Relaxed structures from a DFT study of the intrinsic stacking fault on (111) in a random diamond-cubic Si0.833Sn0.167 alloy

They can include metastable forms and reference structures, such as a clean host or a free molecule. Learned potentials proposed many of the starting structures, and made any amorphous part.

The alloy (Si120Sn24), relaxed in r2SCAN:
144
Lattice="11.9296 -6.8876 0 0 13.7751 0 1.9883 1.1479 19.5188" pbc="T T T"
Sn 11.906 -2.333 0.237
Si 2.01 8.097 0.331
Si 3.954 11.431 0.26
Si 0.048 11.521 0.345
Si 10.038 -5.644 0.436
Si 7.936 -2.393 0.428
Si 1.967 1.116 0.417
Si 9.988 1.149 0.378
Si 3.893 4.672 0.444
Si 5.828 8.127 0.447
Sn 5.971 0.983 0.514
Si 8.081 4.56 0.472
Si 9.815 1.11 2.744
Si 11.915 4.772 2.719
Si 2.133 8.119 2.699
Si 7.891 -2.339 2.843
Si 1.972 1.152 2.829
Si 4.151 4.487 2.803
Si 7.98 4.588 2.805
Si 6 8.027 2.821
Si 9.897 8.052 2.804
Sn 3.979 11.506 2.831
Sn 11.757 -2.403 2.954
Si 5.978 1.135 3.039
Si 9.913 5.781 3.43
Si 7.945 2.329 3.532
Si 3.969 2.239 3.64
Sn 11.916 2.348 3.624
Si 6.047 5.744 3.554
Si 11.885 -4.82 3.721
Si 9.704 -1.077 3.672
Sn 2.127 5.769 3.68
Si 4.062 9.08 3.666
Si 7.952 9.184 3.663
Si 1.87 12.715 3.702
Si 6.068 -1.111 3.761
Si 3.879 2.137 6.024
Sn 10.004 5.786 6.019
Si 6.051 5.891 5.952
Si 4.031 9.178 6.049
Si 11.932 -4.747 6.083
Si 5.927 -1.231 6.141
Si 9.759 -1.077 6.055
Sn 7.914 2.272 6.116
Si 7.968 9.254 6.095
Si 1.987 12.57 6.128
Si 11.979 2.275 6.21
Si 2.009 5.906 6.218
Si 7.851 4.723 6.835
Si 2.071 8.132 6.825
Si 7.908 -2.274 6.93
Sn 11.866 -2.307 6.917
Si 5.773 1.005 6.902
Si 1.943 1.071 6.906
Sn 4.06 4.569 6.928
Si 6.011 8.095 6.878
Si 3.97 11.414 6.853
Si 10.052 1.083 6.974
Si 12.022 4.507 6.987
Si 9.927 8.182 6.98
Si 7.954 -2.311 9.334
Si 5.774 1.006 9.285
Si 10.062 0.991 9.337
Si 1.956 1.177 9.306
Si 6.011 8.076 9.311
Si 3.994 11.46 9.273
Si 11.924 4.631 9.372
Sn 7.971 4.749 9.398
Si 9.959 8.127 9.385
Sn 2.063 8.172 9.376
Si 11.784 -2.443 9.501
Si 4.142 4.464 9.489
Si 2.009 12.65 9.925
Si 5.942 -1.218 9.989
Si 11.922 -4.651 10.244
Si 9.92 -1.214 10.231
Sn 7.906 2.105 10.199
Si 3.948 2.217 10.203
Si 11.812 2.352 10.178
Si 10.097 5.928 10.201
Si 7.962 9.201 10.166
Si 4.199 9.282 10.212
Sn 1.995 5.582 10.295
Si 5.86 5.882 10.282
Sn 1.899 12.809 12.448
Si 11.895 2.081 12.503
Sn 5.982 -1.198 12.565
Si 9.971 -1.16 12.621
Si 3.941 2.387 12.596
Si 5.971 5.767 12.637
Si 9.928 5.956 12.568
Si 4.21 9.02 12.581
Si 7.972 9.198 12.573
Si 11.91 -4.517 12.654
Si 7.832 2.22 12.763
Si 2.044 5.692 12.839
Si 3.966 0.179 13.337
Sn 2.054 10.198 13.253
Si 9.911 -3.416 13.369
Si 11.968 -0.106 13.43
Si 5.916 3.488 13.358
Sn 9.965 3.51 13.412
Si 7.918 6.957 13.357
Si 8.075 -0.015 13.483
Si 1.975 3.428 13.507
Si 4.032 6.827 13.519
Si 11.788 7.056 13.509
Si 6.028 10.175 13.518
Si 5.963 3.645 15.712
Si 7.932 6.983 15.743
Si 9.928 -3.445 15.75
Si 8 -0.181 15.815
Si 12.064 -0.117 15.815
Sn 3.809 -0.029 15.854
Si 1.981 3.444 15.904
Si 4.03 6.881 15.926
Si 11.837 6.98 15.895
Si 6.021 10.244 15.91
Si 9.925 3.627 15.964
Sn 1.91 10.286 15.973
Si 7.921 4.744 16.45
Si 9.871 8.095 16.506
Si 11.882 -2.358 16.588
Si 7.988 -2.389 16.663
Sn 10.016 1.138 16.69
Sn 6.064 1.268 16.66
Si 4.005 4.594 16.652
Si 2.026 7.865 16.732
Si 5.993 8.004 16.711
Si 4.093 11.365 16.746
Si 1.792 1.249 16.768
Si 11.807 4.766 16.805
Si 11.788 -2.374 18.973
Si 4.114 4.495 19.043
Sn 7.952 4.686 19.006
Si 7.932 -2.284 19.068
Si 1.968 1.187 19.132
Si 5.926 8.068 19.117
Sn 9.932 8.095 19.085
Si 2.027 8.153 19.083
Si 3.992 11.482 19.087
Si 5.835 1.05 19.188
Si 10.105 1 19.229
Si 11.973 4.614 19.171

The alloy (Si120Sn24), relaxed in r2SCAN:
144
Lattice="11.9296 -6.8876 0 0 13.7751 0 -1.9883 1.1479 19.5204" pbc="T T T"
Sn -0.013 4.556 0.226
Si 2.013 8.097 0.306
Si 3.944 11.419 0.252
Si 0.041 11.523 0.35
Si 10.037 -5.655 0.433
Si 7.934 -2.393 0.443
Si 1.974 1.118 0.425
Si 9.992 1.157 0.382
Si 3.896 4.67 0.44
Sn 5.957 0.996 0.503
Si 8.072 4.571 0.467
Si 5.81 8.114 0.462
Si 9.831 1.121 2.748
Si 2.152 8.124 2.669
Si -0.023 11.661 2.727
Sn 3.965 -2.289 2.819
Si 1.98 1.159 2.841
Si 4.15 4.488 2.802
Si 7.965 4.595 2.799
Si 5.974 8.003 2.84
Si 9.894 8.029 2.8
Si 7.889 -2.341 2.861
Sn -0.15 4.485 2.941
Si 5.959 1.159 3.027
Si 7.936 2.341 3.5
Si 9.896 5.76 3.466
Si 9.729 -1.077 3.649
Si 6.036 5.722 3.606
Sn 0.031 9.233 3.612
Si 7.936 9.151 3.623
Si 1.87 -1.059 3.688
Si 6.039 -1.091 3.714
Si -0.049 2.065 3.704
Si 3.962 2.264 3.691
Sn 2.139 5.792 3.671
Si 4.047 9.074 3.71
Si 9.938 -1.018 6.012
Si 5.934 5.77 6.036
Si 7.933 9.074 6.021
Si 5.789 -1.123 6.066
Si -0.005 2.137 6.06
Si 3.877 2.297 6.109
Sn 7.922 2.287 6.07
Sn 9.955 5.716 6.075
Si 4.018 9.176 6.117
Si 1.983 12.59 6.103
Si 2.187 5.864 6.214
Si 0.165 9.153 6.19
Si 10.117 1.165 6.819
Si 4.037 4.592 6.809
Si 9.921 -5.625 6.927
Si 1.936 1.08 6.9
Si 5.779 1.07 6.909
Sn 0.08 4.584 6.877
Si 5.968 8.022 6.905
Si 3.944 11.445 6.866
Sn 7.892 -2.283 6.955
Si 7.78 4.675 6.99
Si 2.117 8.067 7.004
Si 0.129 11.376 6.968
Si 9.904 -5.68 9.315
Si 1.823 1.025 9.284
Si 6.03 0.998 9.281
Si 5.992 8.099 9.345
Si 0.034 11.474 9.348
Si 3.972 11.462 9.292
Sn 10.012 1.26 9.368
Sn 4.037 4.717 9.387
Si 7.905 4.656 9.368
Si 2.052 8.09 9.39
Si 7.812 -2.436 9.525
Si 0.129 4.478 9.454
Si 9.945 5.776 9.901
Si 1.988 12.576 10.004
Si 7.811 2.347 10.112
Si 5.927 -1.204 10.2
Si -0.023 2.234 10.189
Si 6.113 5.935 10.245
Si 7.932 9.122 10.243
Si 4.014 9.209 10.167
Si 0.209 9.28 10.244
Sn 9.942 -1.305 10.332
Sn 3.929 2.103 10.251
Si 1.897 5.856 10.251
Sn 9.838 5.925 12.43
Si 7.907 2.076 12.452
Si 5.988 -1.155 12.604
Si -0.031 2.392 12.586
Si 1.999 5.752 12.616
Si 5.947 5.963 12.599
Si 0.223 9.018 12.602
Si 4.011 9.205 12.573
Sn 2.02 12.587 12.577
Si 7.924 -4.516 12.656
Si 3.859 2.219 12.803
Si 9.996 -1.196 12.864
Sn 9.987 3.312 13.236
Si -0.015 0.179 13.316
Si 5.938 -3.405 13.376
Si 7.983 -0.1 13.421
Si 1.94 3.485 13.368
Sn 6 3.508 13.414
Si 3.934 6.962 13.353
Si 9.929 -3.464 13.508
Si 4.108 -0.017 13.51
Si 0.063 6.818 13.519
Si 7.813 7.062 13.522
Si 2.056 10.176 13.512
Si 1.987 3.642 15.717
Si 3.952 6.986 15.735
Si 5.955 -3.437 15.757
Si 4.03 -0.186 15.839
Si 8.081 -0.113 15.812
Sn -0.172 13.748 15.835
Si 9.935 -3.446 15.907
Si 0.057 6.875 15.924
Si 7.861 6.985 15.906
Si 2.046 10.243 15.908
Sn 9.852 3.401 15.959
Si 5.955 3.625 15.966
Si 3.946 4.746 16.438
Si 5.888 8.1 16.503
Si 7.907 -2.354 16.596
Si 9.977 0.979 16.72
Sn 6.04 1.141 16.712
Sn 2.081 1.262 16.659
Si 0.03 4.591 16.654
Si 2.016 8.002 16.705
Si 0.109 11.366 16.728
Si 4.011 11.38 16.679
Si 7.828 4.77 16.811
Si 9.749 8.137 16.774
Si 7.812 -2.373 18.986
Si 0.142 4.492 19.041
Sn 3.975 4.693 18.991
Si 9.925 -5.7 19.137
Si 9.977 1.268 19.072
Si 1.946 8.061 19.106
Sn 5.944 8.102 19.084
Si 0.004 11.482 19.072
Si 3.951 11.481 19.084
Si 1.851 1.042 19.187
Si 7.99 4.62 19.176
Si 6.124 1.005 19.252

The alloy (Si120Sn24), relaxed in r2SCAN:
144
Lattice="11.9296 -6.8876 0 0 13.7751 0 0 -2.2959 19.5185" pbc="T T T"
Sn 11.911 -2.322 0.216
Si 2.005 8.095 0.332
Si 3.956 11.418 0.258
Si 0.039 11.508 0.337
Si 7.939 -2.387 0.426
Si 1.972 1.123 0.43
Si 9.995 1.152 0.385
Si 3.898 4.684 0.414
Si 10.034 -5.648 0.457
Sn 5.974 0.988 0.525
Si 8.064 4.566 0.459
Si 5.81 8.113 0.466
Si 11.904 4.744 2.707
Si 2.128 8.115 2.706
Si 9.888 -5.724 2.832
Sn 3.987 -2.294 2.827
Si 7.893 -2.327 2.838
Si 9.834 1.113 2.755
Si 1.98 1.177 2.845
Si 4.166 4.506 2.764
Si 7.961 4.596 2.79
Si 5.965 8.003 2.849
Sn 11.774 -2.368 2.927
Si 5.989 1.152 3.051
Si 9.9 5.757 3.412
Si 7.967 2.349 3.516
Si 7.907 -4.587 3.625
Si 1.868 -1.07 3.627
Si 3.994 2.298 3.633
Si 6.036 5.719 3.625
Si 11.884 -4.779 3.706
Si 9.715 -1.074 3.687
Sn 2.159 5.768 3.688
Si 4.031 9.064 3.715
Sn 0.002 9.218 3.682
Si 6.063 -1.105 3.754
Si 7.763 -4.485 6.015
Si 1.989 -1.308 6.004
Si 0.017 2.435 6.037
Si 4.07 2.404 6.014
Sn 9.971 5.631 5.986
Si 5.921 -1.197 6.134
Si 9.892 -1.134 6.078
Sn 7.993 2.279 6.089
Si 5.936 5.789 6.075
Si 3.951 9.111 6.117
Si 2.062 5.762 6.238
Si 0.077 9.08 6.289
Si 0.015 4.678 6.704
Si 3.949 -2.384 6.829
Si 5.85 1.076 6.792
Si 7.916 -2.277 6.896
Sn 2.034 1.121 6.92
Si 4.027 4.613 6.94
Si 5.93 8.047 6.886
Sn 9.871 -5.581 6.983
Si 10.051 1.049 7.016
Si 7.813 4.674 7.015
Si 2.049 7.984 6.993
Si 0.125 11.356 6.959
Si 3.811 -2.425 9.234
Si 8.051 -2.438 9.28
Si 4.04 4.626 9.349
Si 11.923 4.626 9.334
Sn 0.045 4.71 9.284
Si 5.968 8.022 9.309
Si 9.937 1.169 9.392
Sn 5.978 1.275 9.363
Si 7.959 4.679 9.402
Si 2.026 8.032 9.371
Si 9.798 -5.859 9.536
Si 2.13 1.03 9.483
Si 3.982 9.14 10.002
Si 0.016 9.209 9.955
Si 7.917 -4.635 10.216
Sn 5.919 -1.347 10.214
Si 1.984 -1.222 10.195
Si 9.815 -1.112 10.155
Si 8.096 2.471 10.194
Si 9.934 5.688 10.228
Si 2.188 5.814 10.2
Si 5.978 5.769 10.186
Sn 0.006 2.159 10.315
Si 3.878 2.42 10.273
Si 9.903 -1.378 12.483
Sn 11.832 2.481 12.473
Si 7.972 -4.591 12.615
Si 1.966 -1.057 12.592
Si 3.987 2.312 12.632
Si 7.933 2.509 12.563
Si 2.207 5.562 12.571
Si 5.982 5.764 12.582
Si 9.919 5.82 12.643
Sn 4.009 9.15 12.576
Si 5.846 -1.229 12.776
Si 0.058 2.253 12.853
Sn 0.056 6.749 13.242
Si 1.981 10.514 13.341
Si 9.975 -3.552 13.434
Si 3.933 0.04 13.365
Sn 7.983 0.063 13.4
Si 5.928 3.516 13.351
Si 7.923 6.927 13.365
Si 11.921 -6.905 13.498
Si 6.092 -3.454 13.513
Si 2.049 3.378 13.522
Si 9.788 3.621 13.511
Si 4.027 6.735 13.502
Si 3.976 0.198 15.715
Si 5.942 3.542 15.738
Si 7.943 6.894 15.748
Si 6.016 -3.624 15.841
Si 10.073 -3.56 15.819
Si 11.923 -6.89 15.9
Si 2.044 3.436 15.923
Si 9.842 3.543 15.9
Si 4.027 6.803 15.897
Sn 1.823 10.308 15.862
Sn 11.846 -0.041 15.962
Si 7.939 0.183 15.951
Si 5.935 1.298 16.435
Si 7.876 4.659 16.508
Si 9.896 -5.804 16.593
Si 2.017 1.148 16.648
Sn 8.031 -2.3 16.7
Sn 4.077 -2.175 16.679
Si 0.037 4.426 16.72
Si 4.002 4.565 16.699
Si 2.101 7.92 16.74
Si 5.998 7.934 16.668
Si 9.812 1.322 16.8
Si 11.731 4.693 16.777
Si 9.802 -5.823 18.981
Si 2.127 1.051 19.037
Sn 5.96 1.235 18.987
Si 3.931 4.63 19.101
Si 11.908 4.629 19.147
Si 0.038 4.716 19.068
Sn 7.934 4.659 19.09
Si 2 8.033 19.083
Si 5.944 8.033 19.075
Si 3.848 -2.399 19.208
Si 8.12 -2.437 19.237
Si 9.973 1.169 19.168

The alloy (Si120Sn24), relaxed in r2SCAN:
144
Lattice="11.9296 -6.8876 0 0 13.7751 0 -1.9883 1.1479 19.5188" pbc="T T T"
Sn -0.021 4.56 0.273
Si 2.006 8.1 0.324
Si 3.956 11.422 0.287
Si 0.042 11.532 0.345
Si 7.941 -2.396 0.436
Si 1.981 1.117 0.409
Si 9.998 1.148 0.363
Si 3.893 4.667 0.426
Si 5.798 8.114 0.444
Si 10.031 -5.655 0.451
Sn 5.976 0.98 0.526
Si 8.07 4.57 0.5
Si 9.839 1.107 2.725
Si 2.129 8.129 2.693
Si -0.021 11.677 2.717
Si 7.901 -2.345 2.848
Si 1.995 1.159 2.818
Si 4.155 4.479 2.783
Si 7.96 4.598 2.837
Si 5.947 8.01 2.815
Si 9.879 8.036 2.823
Sn 3.983 -2.283 2.86
Sn -0.149 4.5 2.998
Si 5.995 1.136 3.055
Si 7.976 2.326 3.514
Si 9.901 5.765 3.477
Si 6.006 5.739 3.597
Si 7.891 9.158 3.615
Sn -0.006 9.258 3.603
Si 9.717 -1.072 3.684
Si 1.877 -1.048 3.679
Si -0.034 2.06 3.678
Si 3.993 2.252 3.655
Sn 2.163 5.785 3.672
Si 4.034 9.075 3.719
Si 6.083 -1.118 3.753
Si 9.897 -1.032 6.047
Si 0.028 2.119 5.999
Si 4.064 2.227 6.031
Si 5.85 5.784 6.006
Si 7.736 9.119 5.991
Si 2.036 -1.152 6.071
Si 5.995 -1.244 6.109
Sn 8.016 2.269 6.071
Sn 9.953 5.76 6.072
Si 3.959 9.169 6.111
Si 2.023 5.935 6.192
Si 0.082 9.232 6.17
Si 5.888 3.54 6.741
Si -0.012 6.96 6.738
Sn 9.886 -3.516 6.845
Si 4.049 -0.055 6.816
Sn 1.989 3.473 6.914
Si 7.751 6.931 6.872
Si 2.044 10.342 6.884
Si 5.895 10.296 6.906
Si 7.905 -0.142 6.965
Si 0.167 0.015 6.957
Si 10.107 3.373 7.046
Si 3.98 6.96 6.979
Si 3.956 -0.193 9.217
Si 0.029 0.013 9.322
Si 7.804 -0.01 9.32
Sn 6.041 3.561 9.321
Sn 0.097 6.968 9.301
Si 7.919 6.966 9.265
Si 2.043 10.342 9.288
Si 5.973 10.302 9.347
Si 9.881 -3.653 9.433
Si 10.032 3.448 9.411
Si 4.032 6.949 9.386
Si 1.816 3.492 9.484
Si 9.902 5.796 9.884
Si 1.979 12.574 9.977
Si 5.91 -1.196 10.148
Si 8.092 2.205 10.122
Si -0.065 2.261 10.234
Si 2.142 5.723 10.24
Si 6.014 5.973 10.211
Si 7.904 9.145 10.206
Si 3.975 9.224 10.166
Si 0.118 9.351 10.221
Sn 9.836 -1.256 10.277
Sn 3.853 2.151 10.25
Sn 9.828 5.932 12.429
Si 7.965 2.052 12.48
Si 7.907 -4.504 12.642
Si 6.003 -1.163 12.582
Si -0.038 2.404 12.63
Si 2.036 5.726 12.625
Si 5.931 5.963 12.591
Si 0.218 9.025 12.589
Si 3.993 9.2 12.587
Sn 2.024 12.587 12.562
Si 9.986 -1.197 12.831
Si 3.865 2.217 12.817
Si -0.016 0.179 13.322
Sn 10.006 3.327 13.297
Si 5.926 -3.403 13.382
Si 7.992 -0.114 13.443
Si 1.949 3.476 13.412
Sn 6.022 3.499 13.394
Si 3.935 6.958 13.387
Si 9.913 -3.456 13.507
Si 4.12 -0.024 13.488
Si 0.07 6.807 13.473
Si 7.799 7.07 13.507
Si 2.045 10.18 13.514
Si 5.953 -3.437 15.765
Si 4.035 -0.192 15.819
Si 8.083 -0.123 15.825
Si 1.992 3.639 15.752
Si 3.954 6.984 15.763
Sn -0.169 13.747 15.844
Si 9.926 -3.438 15.903
Si 0.06 6.867 15.89
Si 7.855 6.989 15.897
Si 2.041 10.244 15.909
Sn 9.86 3.408 16.011
Si 5.966 3.621 15.953
Si 3.961 4.737 16.454
Si 5.891 8.1 16.517
Si 7.907 -2.358 16.612
Si 9.988 0.967 16.714
Sn 6.041 1.137 16.7
Sn 2.094 1.251 16.667
Si 0.023 4.593 16.656
Si 2.006 8 16.7
Si 4.009 11.381 16.676
Si 7.823 4.777 16.82
Si 9.745 8.141 16.765
Si 0.122 11.372 16.756
Si 7.819 -2.378 18.998
Si 0.128 4.498 19.043
Sn 3.986 4.678 19.01
Si 9.922 -5.695 19.132
Si -1.943 8.145 19.068
Si 1.934 8.061 19.1
Sn 5.943 8.096 19.098
Si 0.016 11.488 19.096
Si 3.952 11.484 19.082
Si 1.867 1.036 19.196
Si 6.131 0.998 19.237
Si 7.986 4.624 19.187

The alloy (Si120Sn24), relaxed in r2SCAN:
144
Lattice="11.9296 -6.8876 0 0 13.7751 0 0 -2.2959 19.5188" pbc="T T T"
Sn 11.91 -2.336 0.288
Si 2.005 8.101 0.317
Si 3.959 11.423 0.3
Si 0.042 11.53 0.346
Si 10.035 -5.654 0.446
Si 1.973 1.119 0.411
Si 9.999 1.152 0.358
Si 3.892 4.672 0.428
Si 5.8 8.113 0.438
Si 7.936 -2.4 0.452
Sn 5.983 0.976 0.52
Si 8.071 4.566 0.485
Si 9.84 1.114 2.718
Si 11.909 4.781 2.72
Si 2.122 8.131 2.685
Si 9.888 -5.735 2.816
Si 1.985 1.165 2.816
Si 4.158 4.486 2.783
Si 7.962 4.593 2.821
Si 5.95 8.004 2.811
Sn 3.993 -2.278 2.878
Si 7.89 -2.347 2.874
Sn 11.775 -2.403 3.015
Si 5.999 1.13 3.043
Si 9.898 5.771 3.447
Si 7.972 2.325 3.506
Si 7.896 -4.635 3.615
Si 3.997 2.251 3.619
Sn 11.921 2.365 3.63
Si 6.02 5.735 3.599
Si 11.895 -4.838 3.727
Si 9.713 -1.062 3.669
Si 1.876 -1.039 3.669
Sn 2.155 5.787 3.66
Si 4.028 9.068 3.705
Si 6.082 -1.102 3.804
Si 7.746 -4.686 5.989
Si 9.897 -1.01 6.022
Si 4.063 2.228 5.98
Si 5.874 5.772 6.014
Sn 9.936 5.782 6.027
Si 2.024 -1.134 6.055
Si 0.025 2.1 6.069
Sn 7.999 2.27 6.061
Si 3.951 9.164 6.088
Si 5.992 -1.212 6.18
Si 2.015 5.934 6.176
Si 0.068 9.241 6.212
Si 5.869 3.523 6.741
Si 5.903 -3.494 6.847
Sn 9.87 -3.484 6.818
Si 4.004 -0.01 6.848
Si 11.913 0.059 6.767
Sn 2.022 3.471 6.895
Si 3.989 6.94 6.937
Si 7.773 6.91 6.933
Si 2.049 10.381 6.86
Si 7.943 -0.116 7.018
Si 0.138 -0.037 6.987
Si 10.062 3.423 7.003
Si 5.946 -3.611 9.244
Si 3.801 0.057 9.263
Sn 5.973 3.47 9.329
Si 9.972 3.519 9.349
Si 4.048 6.902 9.326
Si 2.049 10.402 9.257
Si 11.91 -7.032 9.353
Si 9.758 -3.442 9.397
Si 8.043 0.048 9.393
Sn 0.034 6.835 9.351
Si 7.959 6.914 9.359
Si 2.105 3.485 9.462
Si 0.046 9.358 9.946
Si 3.947 9.158 9.985
Si 1.962 -1.153 10.15
Si 7.893 -4.633 10.18
Sn 11.904 -4.604 10.246
Si 9.824 -1.254 10.195
Sn 5.893 -1.179 10.167
Si 3.897 2.216 10.232
Si 8.128 2.296 10.18
Si 2.221 5.689 10.229
Si 9.908 5.75 10.177
Si 5.998 5.908 10.228
Si 9.918 -1.393 12.539
Sn 11.857 2.485 12.476
Si 7.982 -4.609 12.603
Si 1.967 -1.03 12.575
Si 3.994 2.25 12.619
Si 7.938 2.478 12.559
Si 2.222 5.542 12.611
Si 5.99 5.767 12.621
Si 9.907 5.841 12.622
Sn 4 9.142 12.568
Si 5.846 -1.212 12.76
Si 0.045 2.248 12.817
Si 5.926 3.492 13.336
Sn 0.074 6.747 13.284
Si 1.993 10.538 13.339
Si 3.936 0.018 13.411
Sn 7.986 0.049 13.441
Si 7.926 6.927 13.4
Si 11.915 -6.901 13.484
Si 9.976 -3.571 13.455
Si 6.098 -3.452 13.468
Si 2.053 3.341 13.504
Si 9.79 3.625 13.477
Si 4.032 6.735 13.53
Si 5.941 3.531 15.729
Si 6.019 -3.622 15.806
Si 10.076 -3.575 15.833
Si 3.977 0.185 15.753
Si 7.947 6.894 15.776
Si 11.92 -6.884 15.892
Si 2.048 3.415 15.908
Si 9.839 3.547 15.874
Si 4.027 6.805 15.918
Sn 1.83 10.32 15.857
Sn 11.854 -0.043 16.003
Si 7.939 0.173 15.985
Si 5.935 1.297 16.458
Si 7.873 4.651 16.506
Si 9.9 -5.805 16.619
Sn 8.032 -2.317 16.704
Sn 4.089 -2.189 16.691
Si 2.011 1.143 16.661
Si 0.047 4.407 16.725
Si 3.999 4.555 16.691
Si 5.998 7.948 16.671
Si 9.814 1.335 16.804
Si 11.727 4.697 16.757
Si 2.107 7.938 16.756
Si 9.807 -5.819 19.005
Si 2.117 1.054 19.047
Sn 5.966 1.237 19.011
Si 3.924 4.619 19.094
Si 11.908 4.636 19.125
Si 0.044 4.696 19.077
Sn 7.933 4.651 19.09
Si 2.004 8.05 19.098
Si 5.939 8.045 19.08
Si 8.123 -2.454 19.24
Si 3.854 -2.406 19.214
Si 9.979 1.182 19.172

The alloy (Si120Sn24), relaxed in r2SCAN:
144
Lattice="11.9296 -6.8876 0 0 13.7751 0 1.9883 1.1479 19.518" pbc="T T T"
Sn 11.915 -2.334 0.263
Si 2.004 8.095 0.338
Si 3.956 11.431 0.291
Si 10.031 -5.654 0.438
Si 7.936 -2.401 0.429
Si 1.974 1.116 0.405
Si 9.996 1.15 0.368
Si 3.891 4.676 0.43
Si 5.804 8.117 0.447
Si 0.045 11.533 0.352
Sn 5.988 0.979 0.521
Si 8.069 4.559 0.5
Si 9.839 1.113 2.731
Si 11.913 4.791 2.725
Si 2.124 8.119 2.707
Si 7.895 -2.35 2.844
Si 1.985 1.158 2.813
Si 4.156 4.494 2.786
Si 7.965 4.59 2.836
Si 5.957 8.015 2.82
Si 9.882 8.041 2.808
Sn 3.984 11.505 2.864
Sn 11.792 -2.39 2.986
Si 6.007 1.139 3.048
Si 7.981 2.327 3.549
Si 9.9 5.772 3.459
Si 9.718 -1.08 3.645
Si 3.993 2.254 3.608
Sn 11.923 2.374 3.624
Si 6.022 5.743 3.594
Si 7.905 9.154 3.628
Si 11.889 -4.825 3.68
Sn 2.16 5.78 3.711
Si 4.031 9.081 3.699
Si 1.876 12.733 3.697
Si 6.085 -1.109 3.759
Si 11.94 -4.763 6.003
Si 9.904 -1.036 5.992
Si 4.058 2.232 5.963
Si 5.875 5.787 6.001
Sn 9.945 5.775 6.045
Si 7.764 9.11 6.014
Si 5.999 -1.231 6.119
Sn 8.016 2.272 6.123
Si 3.955 9.174 6.078
Si 2.029 12.639 6.101
Si 12.006 2.358 6.199
Si 2.015 5.921 6.244
Si 11.889 0.07 6.732
Si 5.857 3.537 6.716
Si 4.048 -0.008 6.815
Sn 9.898 -3.482 6.889
Sn 1.998 3.432 6.914
Si 7.775 6.92 6.921
Si 4.005 6.967 6.935
Si 2.055 10.345 6.904
Si 5.898 10.286 6.856
Si 7.945 -0.166 6.965
Si 12.061 6.912 6.964
Si 10.105 3.424 7.061
Si 3.97 -0.026 9.23
Si 7.923 -0.232 9.327
Sn 11.774 0.033 9.292
Sn 5.8 3.541 9.29
Si 11.928 6.926 9.329
Si 4.15 7.024 9.312
Si 7.966 6.954 9.338
Si 2.071 10.346 9.321
Si 5.98 10.291 9.267
Si 10.096 3.591 9.419
Si 9.931 -3.521 9.506
Si 1.921 3.234 9.484
Si 1.983 12.646 9.899
Si 5.896 -1.228 9.971
Si 9.955 5.859 10.13
Si 4.05 9.222 10.146
Si 3.841 2.149 10.232
Sn 8.056 2.195 10.21
Si 12.005 2.443 10.16
Sn 2.145 5.677 10.242
Si 6.02 5.939 10.223
Si 7.925 9.19 10.176
Si 11.881 -4.652 10.28
Si 9.8 -1.297 10.277
Sn 1.9 12.806 12.439
Si 11.945 2.096 12.496
Si 9.892 5.95 12.538
Si 4.176 8.999 12.549
Sn 5.978 -1.203 12.559
Si 3.942 2.38 12.619
Si 5.985 5.755 12.609
Si 7.953 9.186 12.594
Si 11.89 -4.513 12.688
Si 9.969 -1.17 12.656
Si 7.857 2.233 12.782
Si 2.06 5.696 12.811
Sn 2.073 10.213 13.316
Si 9.892 -3.422 13.41
Si 11.985 -0.102 13.413
Si 3.965 0.173 13.352
Si 5.927 3.485 13.36
Sn 9.996 3.514 13.418
Si 7.907 6.947 13.378
Si 8.072 -0.012 13.485
Si 1.973 3.433 13.504
Si 4.04 6.815 13.502
Si 11.768 7.043 13.487
Si 5.998 10.163 13.498
Si 5.966 3.642 15.715
Si 9.919 -3.449 15.782
Si 7.993 -0.183 15.816
Si 12.071 -0.121 15.803
Si 7.929 6.976 15.757
Sn 3.807 -0.034 15.868
Si 1.978 3.452 15.899
Si 4.037 6.873 15.909
Si 11.823 6.974 15.882
Si 6.003 10.238 15.899
Si 9.937 3.625 15.97
Sn 1.913 10.292 16.025
Si 7.925 4.734 16.454
Si 9.863 8.086 16.521
Si 11.881 -2.357 16.599
Si 4.005 4.592 16.648
Si 7.97 -2.393 16.667
Sn 10.019 1.129 16.683
Sn 6.063 1.266 16.671
Si 2.032 7.854 16.727
Si 5.985 8.001 16.704
Si 1.781 1.25 16.753
Si 11.8 4.774 16.825
Si 4.097 11.367 16.774
Si 11.794 -2.376 18.987
Si 4.112 4.496 19.037
Sn 7.953 4.678 19.01
Si 7.92 -2.29 19.074
Si 1.964 1.19 19.122
Si 2.03 8.143 19.078
Si 5.912 8.067 19.105
Sn 9.919 8.087 19.101
Si 3.993 11.486 19.113
Si 5.844 1.045 19.2
Si 10.113 0.992 19.224
Si 11.966 4.622 19.189
